Relaxed crystal structures

NH3BH3 (Pmn21), relaxed in r2SCAN+rVV10:
{"group": "Pmn2_1", "cell": {"a": 5.517, "b": 4.501, "c": 4.902}, "sites": [["N", "2a", 0, 0.2482, 0.312], ["B", "2a", 0, 0.1587, -0.001], ["H", "2a", 0, 0.4724, 0.3393], ["H", "4b", 0.1495, 0.1674, 0.4104], ["H", "2a", 0, -0.1127, -0.0152], ["H", "4b", 0.1812, 0.2605, -0.1071]]}

KBH4 (F-43m), relaxed in r2SCAN+rVV10:
{"group": "F-43m", "cell": {"a": 6.563}, "sites": [["K", "4a", 0, 0, 0], ["B", "4b", 0.5, 0.5, 0.5], ["H", "16e", 0.6076, 0.6076, 0.6076]]}

InBH4 (F-43m), relaxed in r2SCAN:
{"group": "F-43m", "cell": {"a": 6.753}, "sites": [["In", "4a", 0, 0, 0], ["B", "4b", 0.5, 0.5, 0.5], ["H", "16e", 0.3949, 0.3949, 0.3949]]}

SbB2H6Br3 (Cm), relaxed in r2SCAN+rVV10:
{"group": "Cm", "cell": {"a": 9.309, "b": 7.76, "c": 6.117, "beta": 82.1}, "sites": [["Sb", "2a", 0, 0, 0], ["Br", "2a", -0.09, 0, 0.4049], ["Br", "4b", 0.1765, 0.2487, -0.0018], ["B", "2a", 0.5025, 0, 0.519], ["B", "2a", 0.3189, 0, 0.4851], ["H", "4b", 0.5631, 0.1338, 0.5304], ["H", "4b", 0.2578, 0.1336, 0.4751], ["H", "2a", 0.3839, 0, 0.6627], ["H", "2a", 0.4374, 0, 0.3407]]}

SnBH3S (P3m1), relaxed in r2SCAN+rVV10:
{"group": "P3m1", "cell": {"a": 4.273, "c": 5.345}, "sites": [["Sn", "1a", 0, 0, 0], ["S", "1b", "1/3", "2/3", 0.2393], ["B", "1b", "1/3", "2/3", 0.6031], ["H", "3d", 0.4902, 0.5098, 0.6709]]}

BNH2 (R3m), relaxed in r2SCAN+rVV10:
{"group": "R3m", "cell": {"a": 2.569, "c": 13.539}, "sites": [["B", "3a", 0, 0, 0], ["H", "3a", 0, 0, 0.0895], ["N", "3a", 0, 0, 0.2966], ["H", "3a", 0, 0, 0.2207]]}

BNH2 (R3m), relaxed in r2SCAN:
{"group": "R3m", "cell": {"a": 2.573, "c": 13.73}, "sites": [["B", "3a", 0, 0, 0], ["H", "3a", 0, 0, 0.0881], ["N", "3a", 0, 0, 0.2971], ["H", "3a", 0, 0, 0.2223]]}

BPH2 (P3m1), relaxed in r2SCAN+rVV10:
{"group": "P3m1", "cell": {"a": 3.216, "c": 4.81}, "sites": [["B", "1a", 0, 0, 0], ["H", "1a", 0, 0, 0.2513], ["P", "1b", "1/3", "2/3", 0.8812], ["H", "1b", "1/3", "2/3", 0.587]]}
